Relaxed surfaces of PtTe2 (P-3m1)

Miller indices refer to the conventional cell with roughly a = 4.0 Å, c = 5.2 Å. A slab's termination, or an adsorbate's site, needn't be the most stable one. Unless it was free, the lattice is the bulk crystal's, which may come from another functional.

A (0001) slab (3 Pt and 6 Te atoms), relaxed in r2SCAN+D4:
9
Lattice="4.0426 0 0 -2.0213 3.501 0 0 0 27.6442" pbc="T T F"
Te 2.021 1.167 7.167
Pt 0 0 8.553
Te 0 2.334 9.894
Te 2.021 1.167 12.46
Pt 0 0 13.822
Te 0 2.334 15.184
Te 2.021 1.167 17.75
Pt 0 0 19.091
Te 0 2.334 20.477
